Relaxed structures: P21/m MoTe2(001) on F-43m AlSb(110)

6 cells of MoTe2(001) on 5 of AlSb(110), with [010] along [1-11]; the film is strained by +1.8% and −0.6% in the plane and −0.8% along its normal. The learned potential PET-MAD placed the film on the substrate, for up to three pairs of terminations. DFT then relaxed up to 6 Å on each side of the interface, with the rest of the substrate held and the rest of the film rigid, and the same atoms of each slab alone.

The interface (55 Al, 24 Mo, 55 Sb and 48 Te atoms), relaxed in r2SCAN+rVV10:
182
Lattice="-8.7189 6.1652 0 -4.3594 -12.3304 0 0 0 50.4" pbc="T T F"
Sb -6.543 -10.596 7.513
Sb -10.903 -4.431 7.513
Sb -6.543 -4.431 7.513
Sb -2.184 -4.431 7.513
Sb -6.543 1.735 7.513
Al -4.366 -11.844 8.323
Al -8.726 -5.679 8.323
Al -4.366 -5.679 8.323
Al -8.726 0.486 8.323
Al -4.366 0.486 8.323
Al -6.537 -9.275 9.841
Al -10.896 -3.109 9.841
Al -6.537 -3.109 9.841
Al -2.177 -3.109 9.841
Al -6.537 3.056 9.841
Sb -8.717 -7.724 9.979
Sb -4.357 -7.724 9.979
Sb -8.717 -1.559 9.979
Sb -4.357 -1.559 9.979
Sb -8.717 4.606 9.979
Al -4.36 -12.31 12.139
Sb -6.538 -10.76 12.094
Al -8.72 -6.145 12.139
Al -4.36 -6.145 12.139
Sb -10.897 -4.595 12.094
Sb -6.538 -4.595 12.094
Sb -2.178 -4.595 12.094
Al -8.72 0.02 12.139
Al -4.36 0.02 12.139
Sb -6.538 1.571 12.094
Al -6.539 -9.248 14.296
Sb -8.719 -7.707 14.296
Sb -4.359 -7.707 14.296
Al -10.899 -3.083 14.296
Al -6.539 -3.083 14.296
Al -2.18 -3.083 14.296
Sb -8.719 -1.541 14.296
Sb -4.359 -1.541 14.296
Al -6.539 3.083 14.296
Sb -8.719 4.624 14.296
Al -8.719 -6.165 16.476
Al -4.359 -6.165 16.476
Sb -10.899 -4.624 16.476
Sb -6.539 -4.624 16.476
Sb -2.18 -4.624 16.476
Al -8.719 0 16.476
Al -4.359 0 16.476
Al 0 0 16.476
Sb -6.539 1.541 16.476
Sb -2.18 1.541 16.476
Al -6.539 -9.248 18.655
Sb -8.719 -7.707 18.655
Sb -4.359 -7.707 18.655
Al -10.899 -3.083 18.655
Al -6.539 -3.083 18.655
Al -2.18 -3.083 18.655
Sb -8.719 -1.541 18.655
Sb -4.359 -1.541 18.655
Al -6.539 3.083 18.655
Sb -8.719 4.624 18.655
Al -8.719 -6.165 20.835
Al -4.359 -6.165 20.835
Sb -10.899 -4.624 20.835
Sb -6.539 -4.624 20.835
Sb -2.18 -4.624 20.835
Al -8.719 0 20.835
Al -4.359 0 20.835
Al 0 0 20.835
Sb -6.539 1.541 20.835
Sb -2.18 1.541 20.835
Al -6.539 -9.248 23.015
Sb -8.719 -7.707 23.015
Sb -4.359 -7.707 23.015
Al -10.899 -3.083 23.015
Al -6.539 -3.083 23.015
Al -2.18 -3.083 23.015
Sb -8.719 -1.541 23.015
Sb -4.359 -1.541 23.015
Al -6.539 3.083 23.015
Sb -8.719 4.624 23.015
Sb -10.915 -4.701 25.103
Sb -6.551 -4.641 25.136
Sb -6.511 1.523 25.149
Al -8.711 -6.212 25.226
Al -4.366 -6.137 25.171
Sb -2.179 -4.597 25.244
Al -8.717 0.039 25.182
Al -4.326 -0.038 25.24
Sb -2.177 1.519 25.196
Al -0.033 -0.05 25.254
Al -10.926 -3.017 27.123
Al -6.514 -3.041 27.232
Sb -4.421 -7.73 27.305
Sb -8.715 -1.562 27.304
Al -6.616 3.11 27.269
Al -6.532 -9.312 27.398
Sb -8.72 -7.803 27.417
Al -2.149 -3.189 27.549
Sb -4.288 -1.58 27.465
Sb -8.762 4.63 27.532
Al -8.639 -5.767 29.112
Sb -10.857 -4.468 29.234
Sb -6.63 1.493 29.306
Al -4.591 -6.079 29.366
Al -4.363 0.241 29.439
Sb -6.512 -4.307 29.503
Sb -2.197 -4.99 29.649
Al -8.648 -0.255 29.633
Sb -6.439 -10.756 29.695
Al -12.894 -6.033 29.651
Te -11.728 -2.646 31.802
Te -5.754 -6.937 31.856
Te -8.147 2.514 31.868
Te -2.22 -1.75 31.964
Te -8.847 -5.008 32.073
Te -5.134 0.144 32.145
Te -12.135 -6.28 32.412
Te -8.433 -1.147 32.363
Te -9.091 -8.497 32.533
Te -5.409 -3.243 32.626
Te -2.554 -5.182 32.704
Te -6.224 -10.424 32.76
Mo -10.8 -4.168 33.782
Mo -7.169 0.985 33.806
Mo -4.74 -8.399 33.88
Mo -7.502 -6.517 33.859
Mo -7.783 -3.518 33.983
Mo -1.163 -3.223 33.956
Mo -10.769 -1.374 33.973
Mo -3.864 -1.361 34.005
Mo -7.162 3.824 33.973
Mo -4.893 -5.554 34.063
Mo -1.25 -0.416 34.11
Mo -4.134 1.549 34.124
Te -9.977 -6.479 35.238
Te -6.396 -1.375 35.273
Te -4.192 -10.665 35.442
Te -7.092 -8.677 35.447
Te -9.303 0.607 35.416
Te -3.469 -3.556 35.545
Te -9.633 -2.938 35.867
Te -6.049 2.232 35.906
Te -3.788 -7.065 36.004
Te -6.741 -5.021 35.967
Te -8.825 4.285 36.049
Te -3.055 0.089 36.111
Te -5.461 -9.422 38.94
Te -8.367 -7.367 38.94
Te -11.274 -5.312 38.94
Te -1.828 -4.285 38.94
Te -4.734 -2.23 38.94
Te -7.641 -0.174 38.94
Te -5.113 -5.853 39.55
Te -8.019 -3.798 39.55
Te -10.925 -1.743 39.55
Te -1.48 -0.715 39.55
Te -4.386 1.34 39.55
Te -7.293 3.395 39.55
Mo -3.639 -9.928 40.879
Mo -6.545 -7.872 40.879
Mo -9.451 -5.817 40.879
Mo -2.912 -2.735 40.879
Mo -5.818 -0.68 40.879
Mo -8.725 1.375 40.879
Mo -6.403 -10.754 41.087
Mo -9.309 -8.699 41.087
Mo -12.215 -6.643 41.087
Mo -2.77 -5.616 41.087
Mo -5.676 -3.561 41.087
Mo -8.582 -1.506 41.087
Te -4.199 -7.635 42.447
Te -7.105 -5.58 42.447
Te -10.011 -3.525 42.447
Te -3.472 -0.443 42.447
Te -6.378 1.612 42.447
Te -9.285 3.667 42.447
Te -4.576 -11.253 43.027
Te -7.483 -9.198 43.027
Te -10.389 -7.143 43.027
Te -3.85 -4.06 43.027
Te -6.756 -2.005 43.027
Te -9.662 0.05 43.027

The strained slab of P21/m MoTe2(001) alone (24 Mo and 48 Te atoms), relaxed in r2SCAN+rVV10:
72
Lattice="-8.7189 6.1652 0 -4.3594 -12.3304 0 0 0 24" pbc="T T F"
Te -5.939 -7.038 6.348
Te -8.846 -4.982 6.348
Te -11.752 -2.927 6.346
Te -2.307 -1.9 6.348
Te -5.213 0.156 6.347
Te -8.119 2.21 6.348
Te -6.282 -10.606 6.936
Te -9.189 -8.549 6.936
Te -12.095 -6.494 6.937
Te -2.649 -5.467 6.936
Te -5.556 -3.412 6.937
Te -8.462 -1.357 6.936
Mo -4.848 -8.579 8.279
Mo -7.756 -6.522 8.279
Mo -10.664 -4.466 8.279
Mo -1.217 -3.439 8.279
Mo -4.125 -1.383 8.279
Mo -7.028 0.67 8.279
Mo -4.995 -5.705 8.503
Mo -7.903 -3.65 8.504
Mo -10.807 -1.596 8.502
Mo -1.363 -0.569 8.503
Mo -4.269 1.487 8.503
Mo -7.174 3.542 8.503
Te -4.288 -10.87 9.827
Te -7.194 -8.814 9.826
Te -10.101 -6.759 9.826
Te -3.562 -3.677 9.826
Te -6.468 -1.621 9.827
Te -9.374 0.433 9.826
Te -3.91 -7.252 10.437
Te -6.817 -5.197 10.438
Te -9.723 -3.142 10.438
Te -3.184 -0.059 10.437
Te -6.09 1.996 10.437
Te -8.996 4.05 10.438
Te -5.904 -10.07 13.396
Te -8.811 -8.015 13.396
Te -11.717 -5.96 13.396
Te -2.271 -4.932 13.396
Te -5.178 -2.877 13.396
Te -8.084 -0.822 13.396
Te -5.556 -6.5 14.006
Te -8.462 -4.445 14.006
Te -11.369 -2.39 14.006
Te -1.923 -1.363 14.006
Te -4.83 0.693 14.006
Te -7.736 2.748 14.006
Mo -4.082 -10.575 15.334
Mo -6.988 -8.52 15.334
Mo -9.895 -6.465 15.334
Mo -3.355 -3.382 15.334
Mo -6.262 -1.327 15.334
Mo -9.168 0.728 15.334
Mo -3.213 -6.264 15.543
Mo -6.119 -4.208 15.543
Mo -9.025 -2.153 15.543
Mo -2.486 0.929 15.543
Mo -5.393 2.984 15.543
Mo -8.299 5.039 15.543
Te -4.642 -8.283 16.903
Te -7.548 -6.228 16.903
Te -10.454 -4.173 16.903
Te -3.915 -1.09 16.903
Te -6.822 0.965 16.903
Te -9.728 3.02 16.903
Te -4.293 -4.708 17.483
Te -7.199 -2.653 17.483
Te -10.106 -0.598 17.483
Te -0.66 0.43 17.483
Te -3.566 2.485 17.483
Te -6.473 4.54 17.483

The interface (55 Al, 24 Mo, 55 Sb and 48 Te atoms), relaxed in r2SCAN+rVV10:
182
Lattice="-8.7189 6.1652 0 -4.3594 -12.3304 0 0 0 50.4" pbc="T T F"
Sb -6.543 -10.596 7.501
Sb -10.903 -4.431 7.501
Sb -6.543 -4.431 7.501
Sb -2.184 -4.431 7.501
Sb -6.543 1.735 7.501
Al -4.366 -11.844 8.311
Al -8.726 -5.679 8.311
Al -4.366 -5.679 8.311
Al -8.726 0.486 8.311
Al -4.366 0.486 8.311
Al -6.537 -9.275 9.828
Al -10.896 -3.109 9.828
Al -6.537 -3.109 9.828
Al -2.177 -3.109 9.828
Al -6.537 3.056 9.828
Sb -8.717 -7.724 9.967
Sb -4.357 -7.724 9.967
Sb -8.717 -1.559 9.967
Sb -4.357 -1.559 9.967
Sb -8.717 4.606 9.967
Al -4.36 -12.31 12.127
Sb -6.538 -10.76 12.081
Al -8.72 -6.145 12.127
Al -4.36 -6.145 12.127
Sb -10.897 -4.595 12.081
Sb -6.538 -4.595 12.081
Sb -2.178 -4.595 12.081
Al -8.72 0.02 12.127
Al -4.36 0.02 12.127
Sb -6.538 1.571 12.081
Al -6.539 -9.248 14.284
Sb -8.719 -7.707 14.284
Sb -4.359 -7.707 14.284
Al -10.899 -3.083 14.284
Al -6.539 -3.083 14.284
Al -2.18 -3.083 14.284
Sb -8.719 -1.541 14.284
Sb -4.359 -1.541 14.284
Al -6.539 3.083 14.284
Sb -8.719 4.624 14.284
Al -8.719 -6.165 16.463
Al -4.359 -6.165 16.463
Sb -10.899 -4.624 16.463
Sb -6.539 -4.624 16.463
Sb -2.18 -4.624 16.463
Al -8.719 0 16.463
Al -4.359 0 16.463
Al 0 0 16.463
Sb -6.539 1.541 16.463
Sb -2.18 1.541 16.463
Al -6.539 -9.248 18.643
Sb -8.719 -7.707 18.643
Sb -4.359 -7.707 18.643
Al -10.899 -3.083 18.643
Al -6.539 -3.083 18.643
Al -2.18 -3.083 18.643
Sb -8.719 -1.541 18.643
Sb -4.359 -1.541 18.643
Al -6.539 3.083 18.643
Sb -8.719 4.624 18.643
Al -8.719 -6.165 20.823
Al -4.359 -6.165 20.823
Sb -10.899 -4.624 20.823
Sb -6.539 -4.624 20.823
Sb -2.18 -4.624 20.823
Al -8.719 0 20.823
Al -4.359 0 20.823
Al 0 0 20.823
Sb -6.539 1.541 20.823
Sb -2.18 1.541 20.823
Al -6.539 -9.248 23.002
Sb -8.719 -7.707 23.002
Sb -4.359 -7.707 23.002
Al -10.899 -3.083 23.002
Al -6.539 -3.083 23.002
Al -2.18 -3.083 23.002
Sb -8.719 -1.541 23.002
Sb -4.359 -1.541 23.002
Al -6.539 3.083 23.002
Sb -8.719 4.624 23.002
Sb -10.881 -4.669 25.109
Sb -2.189 -4.677 25.109
Sb -6.534 1.547 25.142
Al -4.373 -12.302 25.178
Sb -6.547 -10.759 25.244
Al -8.678 -6.207 25.234
Al -4.379 -6.216 25.243
Sb -6.52 -4.652 25.186
Al -8.697 -0.019 25.171
Al -4.361 0.014 25.185
Al -11.002 -3.072 27.203
Al -2.17 -3.021 27.167
Al -6.515 3.164 27.241
Sb -8.695 -1.731 27.26
Al -6.467 -3.174 27.406
Sb -4.38 -1.556 27.358
Sb -8.709 4.656 27.356
Sb -8.641 -7.723 27.482
Sb -4.419 -7.71 27.516
Al -6.527 -9.363 27.567
Al -8.611 0.353 28.788
Sb -2.103 -4.559 29.227
Al -8.722 -5.844 29.408
Sb -10.938 -4.498 29.357
Al -4.586 0.059 29.466
Sb -6.535 1.798 29.457
Al -12.958 -6.242 29.626
Al -4.171 -6.06 29.649
Sb -6.4 -4.561 29.757
Sb -2.224 1.24 29.751
Te -2.892 -2.454 31.857
Te -8.782 1.706 31.915
Te -3.798 -9.616 31.965
Te -6.532 -7.718 32.006
Te -5.834 -0.573 32.053
Te -9.453 -5.719 32.172
Te -8.353 5.311 32.408
Te -3.335 -6.087 32.459
Te -9.154 -1.893 32.473
Te -5.389 3.214 32.623
Te -6.233 -4.067 32.836
Te -2.6 1.146 32.834
Mo -1.862 -4.004 33.838
Mo -11.456 -4.94 33.881
Mo -4.533 -2.109 33.894
Mo -7.856 0.232 33.876
Mo -5.504 -9.189 34.025
Mo -8.183 -7.23 34.015
Mo -1.833 -1.249 34.024
Mo -7.8 3.011 34.044
Mo -5.474 -6.425 34.126
Mo -8.737 -4.061 34.085
Mo -11.476 -2.146 34.078
Mo -5.104 0.974 34.114
Te -7.07 -2.076 35.272
Te -10.701 -7.258 35.36
Te -4.128 -4.301 35.448
Te -4.909 -11.507 35.497
Te -7.881 -9.442 35.542
Te -10.047 -0.102 35.455
Te -3.747 -0.614 35.921
Te -7.39 -5.627 35.963
Te -9.586 3.463 36.018
Te -4.491 -7.849 36.135
Te -10.437 -3.682 36.066
Te -6.825 1.47 36.061
Te -6.138 -10.101 38.952
Te -9.044 -8.046 38.952
Te -11.95 -5.991 38.952
Te -2.505 -4.963 38.952
Te -5.411 -2.908 38.952
Te -8.317 -0.853 38.952
Te -5.785 -6.528 39.565
Te -8.691 -4.473 39.565
Te -11.598 -2.418 39.565
Te -2.152 -1.391 39.565
Te -5.058 0.664 39.565
Te -7.965 2.719 39.565
Mo -4.31 -10.603 40.887
Mo -7.216 -8.548 40.887
Mo -10.122 -6.493 40.887
Mo -3.583 -3.411 40.887
Mo -6.489 -1.356 40.887
Mo -9.396 0.7 40.887
Mo -3.438 -6.295 41.095
Mo -6.344 -4.239 41.095
Mo -9.25 -2.184 41.095
Mo -2.711 0.898 41.095
Mo -5.617 2.953 41.095
Mo -8.524 5.008 41.095
Te -4.872 -8.322 42.461
Te -7.779 -6.267 42.461
Te -10.685 -4.212 42.461
Te -1.24 -3.185 42.461
Te -4.146 -1.129 42.461
Te -7.052 0.926 42.461
Te -4.52 -4.745 43.034
Te -7.426 -2.689 43.034
Te -10.332 -0.634 43.034
Te -0.887 0.393 43.034
Te -3.793 2.448 43.034
Te -6.7 4.503 43.034

The strained slab of P21/m MoTe2(001) alone (24 Mo and 48 Te atoms), relaxed in r2SCAN+rVV10:
72
Lattice="-8.7189 6.1652 0 -4.3594 -12.3304 0 0 0 24" pbc="T T F"
Te -3.552 -9.607 6.346
Te -6.46 -7.551 6.344
Te -9.365 -5.497 6.343
Te -2.826 -2.414 6.344
Te -5.732 -0.359 6.345
Te -8.64 1.696 6.345
Te -3.165 -5.975 6.933
Te -6.071 -3.921 6.931
Te -8.978 -1.866 6.932
Te -2.439 1.218 6.931
Te -5.345 3.272 6.931
Te -8.25 5.326 6.932
Mo -5.369 -9.087 8.278
Mo -8.275 -7.032 8.278
Mo -11.175 -4.981 8.278
Mo -1.735 -3.95 8.278
Mo -4.639 -1.895 8.278
Mo -7.547 0.16 8.278
Mo -5.515 -6.216 8.496
Mo -8.419 -4.162 8.495
Mo -11.323 -2.108 8.496
Mo -1.879 -1.079 8.495
Mo -4.786 0.976 8.496
Mo -7.691 3.029 8.496
Te -4.807 -11.383 9.823
Te -7.714 -9.328 9.824
Te -10.619 -7.274 9.825
Te -4.081 -4.19 9.824
Te -6.986 -2.135 9.824
Te -9.893 -0.081 9.824
Te -4.42 -7.752 10.432
Te -7.326 -5.696 10.433
Te -10.231 -3.642 10.433
Te -3.692 -0.558 10.433
Te -6.599 1.495 10.434
Te -9.505 3.551 10.432
Te -6.056 -10.06 13.387
Te -8.963 -8.005 13.387
Te -11.869 -5.95 13.387
Te -2.423 -4.922 13.387
Te -5.33 -2.867 13.387
Te -8.236 -0.812 13.387
Te -5.704 -6.488 14
Te -8.61 -4.433 14
Te -11.516 -2.378 14
Te -2.071 -1.35 14
Te -4.977 0.705 14
Te -7.884 2.76 14
Mo -4.228 -10.563 15.323
Mo -7.135 -8.508 15.323
Mo -10.041 -6.452 15.323
Mo -3.502 -3.37 15.323
Mo -6.408 -1.315 15.323
Mo -9.315 0.74 15.323
Mo -3.357 -6.254 15.531
Mo -6.263 -4.199 15.531
Mo -9.169 -2.144 15.531
Mo -2.63 0.939 15.531
Mo -5.536 2.994 15.531
Mo -8.443 5.049 15.531
Te -4.791 -8.281 16.897
Te -7.697 -6.226 16.897
Te -10.604 -4.171 16.897
Te -1.158 -3.144 16.897
Te -4.065 -1.089 16.897
Te -6.971 0.966 16.897
Te -4.439 -4.704 17.47
Te -7.345 -2.649 17.47
Te -10.251 -0.594 17.47
Te -0.806 0.434 17.47
Te -3.712 2.489 17.47
Te -6.618 4.544 17.47
